Relaxed point defects in In2TeCdAs2 (P3m1)

Each is one defect in a periodic cell, named by the atoms that it adds and removes. Nearby atoms may have rearranged, and its site needn't be the most stable one. Unless it was free, the lattice is the bulk crystal's, which may come from another functional.

In in place of one Te atom (As18Cd9In19Te8, charge -2, atomic moments summing to 0.5 μB), loosely relaxed in r2SCAN+rVV10:
54
Lattice="-13.1107 0 0 -6.5554 -11.3542 0 -6.5554 3.7847 10.9183" pbc="T T T"
In -13.119 -7.578 0.03
In -15.223 -3.717 0.018
In -11.006 -3.709 0.019
In -17.445 -7.565 0.071
In -8.775 -7.566 0.08
In -19.659 -11.117 0.235
In -13.148 -1.269 2.521
Te -6.578 -3.925 2.8
Te -8.673 0.02 2.829
Te -4.371 0.004 2.834
Te -17.65 -7.826 2.873
Te -8.533 -7.821 2.884
Te -13.087 -7.436 2.859
Te -15.441 -3.667 2.873
Te -10.836 -3.566 2.884
Cd -19.607 -9.933 3.811
Cd -15.276 -8.774 4.008
Cd -10.904 -8.79 4.006
Cd -17.471 -5.265 3.957
Cd -8.805 -5.237 3.95
Cd -13.119 -4.829 3.965
Cd -6.525 -1.414 3.983
Cd -15.201 -0.889 4.303
Cd -11.006 -0.763 4.26
As -19.671 -8.905 6.433
As -15.303 -8.858 6.614
As -10.929 -8.857 6.612
As -17.501 -5.092 6.578
As -8.736 -5.092 6.569
As -13.117 -5.035 6.581
As -6.555 -1.329 6.585
As -15.33 -1.271 6.845
As -10.898 -1.269 6.798
In -19.674 -6.405 7.37
In -15.302 -6.32 7.41
In -10.933 -6.32 7.405
In -6.561 1.194 7.412
In -17.521 -2.597 7.504
In -13.107 -2.556 7.513
In -8.714 -2.593 7.484
In -15.262 1.311 7.502
In -10.972 1.3 7.5
As -19.668 1.408 10.033
As -24.023 -6.258 10.053
As -19.667 -6.302 10.07
As -15.306 -6.256 10.06
As -21.832 -2.487 10.159
As -17.506 -2.485 10.182
As -13.11 -2.54 10.169
As -15.31 1.3 10.155
As -10.914 1.298 10.153
In -21.868 -7.517 10.914
In -17.464 -7.518 10.914
In -13.112 0.009 10.907

In in place of one As atom (As17Cd9In19Te9, charge -2), relaxed in r2SCAN+rVV10:
54
Lattice="-13.1107 0 0 -6.5554 -11.3542 0 -6.5554 3.7847 10.9183" pbc="T T T"
In -15.256 -3.77 0.069
In -6.594 -3.747 0.059
In -4.386 -0.03 0.083
Te -17.479 -7.565 2.821
Te -13.064 -7.533 2.764
Te -8.781 -7.533 2.759
Te -10.921 -3.849 2.77
Te -13.124 -0.011 2.809
Te -8.72 -0.01 2.811
Te -15.239 -3.82 2.93
Te -6.605 -3.818 2.921
Te -4.368 0.084 2.941
Cd -10.92 -1.333 3.942
Cd -19.728 -8.81 3.959
Cd -15.228 -8.81 3.964
Cd -10.921 -8.756 4.117
Cd -17.48 -5.056 4.067
Cd -13.066 -5.075 4.129
Cd -8.771 -5.076 4.125
Cd -15.305 -1.277 4.066
Cd -6.534 -1.28 4.066
As -19.677 -8.838 6.538
As -15.283 -8.843 6.541
As -10.924 -1.3 6.52
As -10.928 -8.802 6.698
As -17.482 -5.075 6.66
As -13.11 -5.053 6.71
As -8.749 -5.057 6.707
As -15.286 -1.258 6.66
As -6.563 -1.265 6.66
In -17.479 -2.538 7.444
In -10.927 1.229 7.406
In -19.668 -6.36 7.471
In -15.298 -6.365 7.475
In -10.931 -6.297 7.537
In -13.082 -2.507 7.479
In -8.769 -2.512 7.477
In -15.276 1.278 7.457
In -6.574 1.269 7.459
As -19.664 -6.312 10.13
As -15.317 -6.325 10.135
As -17.472 -2.551 10.089
As -21.824 -2.51 10.134
As -13.127 -2.491 10.138
As -19.624 1.25 10.121
In -10.915 1.228 10.1
As -15.338 1.269 10.117
As -24.049 -6.269 10.182
In -19.678 -3.81 10.844
In -15.263 -3.817 10.835
In -21.857 -7.562 10.903
In -10.925 -3.723 10.912
In -17.476 -0.024 10.857
In -6.57 3.775 10.898

In in place of one As atom (As17Cd9In19Te9, charge -1, atomic moments summing to 0.6 μB), loosely relaxed in r2SCAN+rVV10:
54
Lattice="-13.1107 0 0 -6.5554 -11.3542 0 -6.5554 3.7847 10.9183" pbc="T T T"
In -10.845 -11.321 0.048
In -17.455 -7.561 0.005
In -6.598 -3.907 0.002
In -8.693 0.004 0.009
In -15.288 -3.806 0.199
Te -17.481 -7.563 2.824
Te -13.096 -7.563 2.781
Te -8.794 -7.518 2.784
Te -10.895 -3.834 2.779
Te -6.558 -3.784 2.845
Te -13.123 -0.019 2.802
Te -8.728 0.001 2.828
Te -4.362 0.087 2.896
Te -15.225 -3.814 3.004
Cd -19.729 -8.822 3.925
Cd -15.262 -8.816 4.019
Cd -10.925 -1.319 3.957
Cd -6.529 -1.257 4.045
Cd -10.935 -8.77 4.121
Cd -17.496 -5.061 4.068
Cd -13.015 -5.107 4.112
Cd -8.72 -5.045 4.108
Cd -15.315 -1.237 4.074
As -19.744 -8.802 6.506
As -10.933 -1.292 6.54
As -15.334 -8.856 6.606
As -6.56 -1.267 6.641
As -10.964 -8.811 6.705
As -17.483 -5.066 6.658
As -13.096 -5.071 6.689
As -8.736 -5.035 6.696
As -15.29 -1.25 6.665
In -17.478 -2.533 7.437
In -13.094 -2.527 7.437
In -11.049 1.244 7.36
In -19.665 -6.337 7.474
In -15.296 -6.349 7.456
In -10.913 -6.297 7.523
In -8.762 -2.495 7.478
In -15.309 1.282 7.454
In -6.604 1.253 7.471
As -19.628 -6.311 10.129
As -15.253 -6.273 10.114
As -13.118 -2.597 10.098
As -21.836 -2.496 10.143
As -17.491 -2.527 10.086
As -19.677 1.242 10.139
As -15.293 1.264 10.119
In -10.915 1.263 10.084
As -24.002 -6.307 10.171
In -26.205 -7.574 10.899
In -19.679 -3.804 10.863
In -15.31 -3.789 10.879
In -17.478 -0.01 10.877

In in place of one Cd atom (As18Cd8In19Te9, charge +1), relaxed in r2SCAN+rVV10:
54
Lattice="-13.1107 0 0 -6.5554 -11.3542 0 -6.5554 3.7847 10.9183" pbc="T T T"
In -13.11 -7.581 0.005
In -10.917 -3.778 0.003
In -6.553 -3.776 0.003
In -2.191 -3.78 0.001
In -8.734 -0.002 0.003
In -4.375 -0.003 0.002
Te -13.105 -7.561 2.826
Te -15.294 -3.79 2.823
Te -10.921 -3.785 2.824
Te -6.555 -3.766 2.823
Te -8.738 0.009 2.824
Te -4.379 -0.002 2.823
Te -17.48 -7.553 2.856
Te -8.737 -7.568 2.857
Te -13.116 -0.016 2.855
In -19.658 -8.846 4.018
Cd -10.955 -8.864 4.068
Cd -15.26 -8.849 4.063
Cd -17.491 -5.002 4.071
Cd -13.104 -5.048 4.052
Cd -8.726 -5.014 4.061
Cd -15.344 -1.29 4.065
Cd -10.881 -1.284 4.064
Cd -6.561 -1.259 4.07
As -19.664 -8.834 6.628
As -15.284 -8.827 6.648
As -13.109 -5.052 6.642
As -8.749 -5.043 6.648
As -15.296 -1.28 6.65
As -10.925 -1.278 6.649
As -10.933 -8.831 6.652
As -17.471 -5.04 6.655
As -6.555 -1.262 6.663
In -19.667 -6.275 7.441
In -15.324 1.235 7.444
In -10.891 1.236 7.441
In -15.29 -6.309 7.459
In -10.93 -6.31 7.458
In -17.485 -2.523 7.481
In -13.111 -2.537 7.459
In -8.737 -2.527 7.475
In -6.555 1.256 7.476
As -24.03 -6.307 10.123
As -19.665 -6.315 10.102
As -15.302 -6.306 10.123
As -21.853 -2.524 10.138
As -17.476 -2.523 10.143
As -13.11 -2.512 10.122
As -19.665 1.271 10.14
As -15.288 1.268 10.104
As -10.929 1.268 10.102
In -13.111 -7.552 10.904
In -15.282 -3.789 10.908
In -10.937 -3.788 10.906

Te in place of one As atom (As47Cd24In48Te25, charge +1), relaxed in r2SCAN+rVV10:
144
Lattice="6.5554 11.3542 -10.9183 6.5554 11.3542 10.9183 13.1107 -7.5695 -10.9183" pbc="T T T"
Cd 19.674 6.302 -18.051
Cd 17.447 2.511 -17.797
Cd 15.278 6.286 -17.795
As 15.293 -1.287 -15.194
As 17.471 2.463 -15.201
As 15.243 6.319 -15.2
Te 19.667 6.302 -15.215
As 21.892 10.129 -15.2
In 15.273 1.228 -14.377
In 13.075 5.038 -14.369
In 10.925 8.83 -14.378
In 15.281 8.839 -14.355
In 17.274 4.92 -14.301
In 19.667 9.071 -14.304
As 13.111 -2.524 -11.717
As 10.92 1.263 -11.717
As 15.298 1.258 -11.715
As 13.108 5.046 -11.708
As 17.474 5.038 -11.671
As 10.922 8.828 -11.717
As 15.283 8.837 -11.701
As 19.666 8.841 -11.673
As 17.478 12.616 -11.708
As 21.853 12.616 -11.714
In 13.106 0.003 -10.925
In 17.474 -0.008 -10.899
In 10.925 3.784 -10.903
In 15.275 3.773 -10.88
In 8.745 7.568 -10.905
In 13.099 7.569 -10.898
In 17.462 7.582 -10.898
In 10.93 11.353 -10.919
In 15.293 11.367 -10.896
In 19.667 11.382 -10.882
In 24.039 11.366 -10.902
Te 10.879 -3.754 -8.102
Te 8.734 0.004 -8.083
Te 13.111 0.019 -8.096
Te 6.553 3.784 -8.079
Te 10.92 3.786 -8.085
Te 15.297 3.788 -8.069
Te 8.741 7.561 -8.082
Te 13.109 7.567 -8.081
Te 17.482 7.566 -8.083
Te 6.555 11.288 -8.101
Te 10.938 11.344 -8.091
Te 15.3 11.356 -8.079
Te 19.663 11.353 -8.07
Te 13.117 15.142 -8.082
Te 17.475 15.14 -8.085
Te 21.835 15.131 -8.093
Cd 10.937 -1.231 -6.879
Cd 15.283 -1.232 -6.877
Cd 8.74 2.525 -6.869
Cd 13.105 2.538 -6.863
Cd 17.486 2.525 -6.866
Cd 6.558 6.304 -6.867
Cd 10.928 6.303 -6.867
Cd 15.296 6.312 -6.864
Cd 19.666 6.305 -6.868
Cd 8.774 10.08 -6.877
Cd 13.124 10.084 -6.864
Cd 17.478 10.087 -6.864
Cd 21.848 10.083 -6.868
Cd 10.954 13.852 -6.873
Cd 15.299 13.876 -6.867
Cd 19.65 13.873 -6.863
As 6.552 -1.264 -4.273
As 10.886 -1.223 -4.282
As 4.37 2.514 -4.274
As 8.728 2.529 -4.278
As 13.111 2.524 -4.272
As 17.498 2.533 -4.275
As 6.556 6.292 -4.275
As 10.929 6.287 -4.276
As 15.297 6.307 -4.272
As 19.67 6.302 -4.277
As 8.754 10.031 -4.28
As 13.113 10.088 -4.272
As 17.48 10.088 -4.272
As 10.979 13.888 -4.278
As 15.311 13.88 -4.276
As 19.665 13.873 -4.272
As 13.116 17.66 -4.275
As 17.467 17.664 -4.277
In 6.556 1.26 -3.46
In 10.915 1.299 -3.451
In 15.312 1.299 -3.457
In 4.373 5.036 -3.461
In 8.744 5.045 -3.454
In 13.118 5.047 -3.458
In 17.486 5.054 -3.464
In 10.955 8.799 -3.45
In 15.299 8.83 -3.46
In 19.662 8.822 -3.464
In 13.151 12.607 -3.451
In 17.484 12.61 -3.46
In 15.297 16.399 -3.455
In 6.558 8.8 -3.435
In 8.949 12.49 -3.381
In 10.946 16.409 -3.436
As 2.188 1.258 -0.798
As 6.555 1.262 -0.798
As 4.379 5.044 -0.8
As 8.742 5.041 -0.792
As 13.107 5.048 -0.797
As 17.481 5.045 -0.8
As 6.558 8.812 -0.782
As 10.925 8.827 -0.789
As 15.288 8.834 -0.799
As 8.749 12.607 -0.751
As 13.111 12.616 -0.789
As 10.939 16.404 -0.783
As 15.299 16.399 -0.793
As 13.114 20.175 -0.801
In 2.192 3.787 -0.015
In 6.56 3.784 0.014
In 10.928 3.789 0.016
In 15.294 3.791 -0.003
In 8.752 7.559 0.026
In 13.114 7.57 0.014
In 17.476 7.575 -0.017
In 6.557 11.328 0.025
In 10.949 11.342 0.042
In 15.298 11.355 0.014
In 13.126 15.137 0.023
In 8.762 15.152 0.02
Te 2.244 3.814 2.818
Te 4.375 7.572 2.84
Te 8.741 7.569 2.843
Te 13.104 7.571 2.835
Te 6.559 11.355 2.839
Te 8.738 15.133 2.835
Te 10.923 18.912 2.837
Te 10.93 11.35 2.852
Cd 6.558 6.305 4.052
Cd 10.925 6.304 4.051
Cd 8.742 10.089 4.055
Cd 13.117 10.087 4.055
Cd 10.926 13.875 4.053
As 8.743 10.09 6.646
In 6.563 8.83 7.457
In 8.742 12.614 7.455
In 6.558 11.348 10.901

As in place of one Te atom (As49Cd24In48Te23, charge -1), relaxed in r2SCAN+rVV10:
144
Lattice="6.5554 11.3542 -10.9183 6.5554 11.3542 10.9183 13.1107 -7.5695 -10.9183" pbc="T T T"
As 19.663 3.788 -18.972
Cd 17.66 2.629 -17.879
Cd 19.668 6.096 -17.868
Cd 15.317 6.295 -17.805
As 17.484 2.525 -15.258
As 19.666 6.301 -15.252
As 15.295 -1.263 -15.191
As 15.307 6.299 -15.203
As 21.851 10.091 -15.192
In 15.32 1.273 -14.4
In 13.122 5.047 -14.384
In 17.505 5.033 -14.4
In 10.925 8.833 -14.367
In 15.302 8.822 -14.385
In 19.67 8.808 -14.399
As 13.11 -2.541 -11.701
As 10.928 1.259 -11.711
As 15.296 1.26 -11.728
As 13.111 5.049 -11.716
As 17.481 5.045 -11.729
As 10.913 8.839 -11.704
As 15.294 8.829 -11.716
As 19.667 8.832 -11.728
As 17.485 12.615 -11.713
As 21.863 12.625 -11.703
In 13.117 -0.012 -10.913
In 10.924 3.789 -10.91
In 15.3 3.784 -10.914
In 8.718 7.582 -10.889
In 13.101 7.578 -10.908
In 17.485 7.57 -10.915
In 10.908 11.374 -10.891
In 15.295 11.358 -10.91
In 19.681 11.359 -10.913
In 6.556 11.357 -10.627
Te 10.958 -3.796 -8.07
Te 15.26 -3.795 -8.075
Te 8.743 0.001 -8.083
Te 13.111 0.002 -8.085
Te 17.475 -0.003 -8.085
Te 6.551 3.799 -8.079
Te 10.924 3.79 -8.083
Te 15.296 3.785 -8.086
Te 19.663 3.788 -8.083
Te 8.751 7.605 -8.074
Te 13.117 7.567 -8.081
Te 17.481 7.568 -8.086
Te 21.851 7.576 -8.084
Te 10.904 11.334 -8.075
Te 15.292 11.354 -8.083
Te 19.663 11.352 -8.085
Te 24.028 11.387 -8.074
Te 13.101 15.142 -8.081
Te 17.478 15.138 -8.083
Te 21.869 15.117 -8.072
Cd 8.558 10.203 -6.96
Cd 10.93 -1.279 -6.873
Cd 15.292 -1.28 -6.87
Cd 8.737 2.527 -6.869
Cd 13.11 2.521 -6.867
Cd 17.48 2.518 -6.861
Cd 6.558 6.34 -6.886
Cd 10.917 6.319 -6.871
Cd 15.3 6.305 -6.857
Cd 19.669 6.31 -6.86
Cd 13.096 10.095 -6.871
Cd 17.48 10.092 -6.865
Cd 21.863 10.104 -6.868
Cd 10.903 13.866 -6.887
Cd 15.29 13.878 -6.867
Cd 19.676 13.879 -6.871
As 6.557 -1.265 -4.269
As 10.929 -1.264 -4.276
As 4.358 2.518 -4.261
As 8.74 2.526 -4.273
As 13.115 2.52 -4.271
As 17.482 2.523 -4.267
As 6.554 6.322 -4.284
As 10.928 6.31 -4.276
As 15.31 6.298 -4.26
As 19.667 6.305 -4.266
As 8.737 10.095 -4.34
As 13.111 10.089 -4.275
As 17.485 10.087 -4.269
As 10.914 13.871 -4.285
As 15.293 13.876 -4.271
As 19.668 13.872 -4.274
As 13.108 17.676 -4.261
As 17.483 17.661 -4.27
In 6.554 1.264 -3.459
In 10.927 1.261 -3.462
In 13.113 5.049 -3.458
In 4.379 5.053 -3.463
In 8.735 5.058 -3.469
In 10.906 8.846 -3.484
In 15.297 8.83 -3.456
In 6.557 8.862 -3.483
In 8.72 12.604 -3.48
In 13.1 12.619 -3.467
In 17.483 12.616 -3.459
In 10.926 16.394 -3.463
In 15.294 16.405 -3.457
In 15.302 1.259 -3.448
In 17.497 5.039 -3.418
In 19.673 8.829 -3.446
As 2.142 1.237 -0.759
As 6.55 1.259 -0.795
As 4.364 5.044 -0.797
As 8.738 5.047 -0.801
As 13.117 5.044 -0.793
As 17.523 5.022 -0.759
As 6.552 8.835 -0.81
As 10.923 8.834 -0.811
As 15.302 8.827 -0.792
As 8.738 12.619 -0.808
As 13.109 12.62 -0.798
As 10.925 16.41 -0.797
As 15.295 16.409 -0.792
As 13.11 20.236 -0.759
In 2.192 3.762 0.029
In 6.552 3.787 0.009
In 10.928 3.791 0.007
In 15.316 3.805 0.03
In 17.477 7.546 0.032
In 4.371 7.571 0.005
In 8.739 7.576 0.003
In 13.109 7.574 0.006
In 6.556 11.358 0.008
In 10.923 11.358 0.005
In 15.295 11.354 0.009
In 8.743 15.144 0.006
In 13.11 15.147 0.012
In 10.949 18.937 0.029
Te 8.738 7.572 2.833
Te 13.114 7.568 2.835
Te 10.925 11.358 2.834
Cd 6.552 6.31 4.06
Cd 10.928 6.308 4.052
Cd 8.74 10.094 4.058
Cd 13.112 10.09 4.053
Cd 10.925 13.881 4.059
As 8.739 10.093 6.652
In 6.556 8.847 7.5
In 8.73 12.612 7.5
